Relaxed crystal structures

La2Pt2SiAs (Imm2), relaxed in r2SCAN:
{"group": "Imm2", "cell": {"a": 4.167, "b": 4.296, "c": 15.09}, "sites": [["La", "2a", 0, 0, 0], ["La", "2b", 0, 0.5, 0.2456], ["Pt", "2a", 0, 0, 0.5746], ["Pt", "2b", 0, 0.5, 0.8405], ["Si", "2a", 0, 0, 0.4153], ["As", "2b", 0, 0.5, 0.6694]]}

NaLa2Pt3As3 (R-3c), relaxed in r2SCAN:
{"group": "R-3c", "cell": {"a": 7.4, "c": 25.357}, "sites": [["Na", "6b", 0, 0, 0], ["La", "12c", 0, 0, 0.3349], ["As", "18e", 0.3374, 0, 0.25], ["Pt", "18e", 0.6714, 0, 0.25]]}

NaCaLa4Pt6As6 (R-3), relaxed in r2SCAN:
{"group": "R-3", "cell": {"a": 7.433, "c": 25.125}, "sites": [["Na", "3a", 0, 0, 0], ["Ca", "3b", 0, 0, 0.5], ["La", "6c", 0, 0, 0.334], ["La", "6c", 0, 0, 0.1652], ["As", "18f", 0.3371, 0.0012, 0.2504], ["Pt", "18f", 0.6686, -0.0019, 0.2489]]}

NaCaLa3Pt5As5 (Cc), relaxed in r2SCAN:
{"group": "Cc", "cell": {"a": 21.352, "b": 7.414, "c": 12, "beta": 135.41}, "sites": [["Na", "4a", 0, 0.0009, 0], ["Ca", "4a", 0.5989, -0.0029, 0.0005], ["La", "4a", 0.1955, -0.0013, -0.0031], ["La", "4a", 0.4023, 0.0032, 0.0007], ["La", "4a", 0.8014, 0.0001, 0.001], ["Pt", "4a", 0.1, 0.3377, 0.253], ["Pt", "4a", 0.2977, 0.3283, 0.2469], ["Pt", "4a", 0.4998, 0.3346, 0.2487], ["Pt", "4a", 0.7023, 0.3319, 0.2533], ["Pt", "4a", 0.8974, 0.3357, 0.2449], ["As", "4a", 0.1005, 0.6692, 0.2504], ["As", "4a", 0.2992, 0.6614, 0.2471], ["As", "4a", 0.4994, 0.6685, 0.2504], ["As", "4a", 0.6973, 0.6663, 0.2488], ["As", "4a", 0.9023, 0.669, 0.254]]}

CaLa2Pt3As3 (R-3c), relaxed in r2SCAN:
{"group": "R-3c", "cell": {"a": 7.476, "c": 24.812}, "sites": [["Ca", "6b", 0, 0, 0], ["La", "12c", 0, 0, 0.3341], ["As", "18e", 0.3358, 0, 0.25], ["Pt", "18e", 0.6681, 0, 0.25]]}

NaCaLa4Pt6As6 (R-3), relaxed in PBEsol:
{"group": "R-3", "cell": {"a": 7.392, "c": 24.691}, "sites": [["Na", "3a", 0, 0, 0], ["Ca", "3b", 0, 0, 0.5], ["La", "6c", 0, 0, 0.3341], ["La", "6c", 0, 0, 0.1651], ["As", "18f", 0.3372, 0.0013, 0.2505], ["Pt", "18f", 0.6687, -0.0018, 0.2489]]}

NaCaLa4Pt6As6 (C2), relaxed in r2SCAN:
{"group": "C2", "cell": {"a": 5.951, "b": 15.093, "c": 9.394, "beta": 108.24}, "sites": [["Na", "2a", 0, 0.0024, 0], ["La", "4c", 0.6636, 0.0009, 0.3293], ["Ca", "2b", 0, 0.2515, 0.5], ["La", "4c", 0.3327, 0.2502, 0.1673], ["Pt", "2a", 0, 0.5859, 0], ["Pt", "4c", 0.6675, 0.5834, 0.3355], ["Pt", "2b", 0, 0.8347, 0.5], ["Pt", "4c", 0.3362, 0.8326, 0.1671], ["As", "2a", 0, 0.421, 0], ["As", "4c", 0.6632, 0.4189, 0.3302], ["As", "2b", 0, 0.6707, 0.5], ["As", "4c", 0.3299, 0.6683, 0.1748]]}

NaCaLa4Pt6As6 (P-3m1), relaxed in r2SCAN:
{"group": "P-3m1", "cell": {"a": 4.3, "c": 24.983}, "sites": [["Na", "1a", 0, 0, 0], ["Ca", "1b", 0, 0, 0.5], ["La", "2c", 0, 0, 0.1643], ["La", "2c", 0, 0, 0.3355], ["Pt", "2d", "1/3", "2/3", 0.0821], ["Pt", "2d", "1/3", "2/3", 0.7507], ["Pt", "2d", "1/3", "2/3", 0.4195], ["As", "2d", "1/3", "2/3", 0.9137], ["As", "2d", "1/3", "2/3", 0.2527], ["As", "2d", "1/3", "2/3", 0.5825]]}
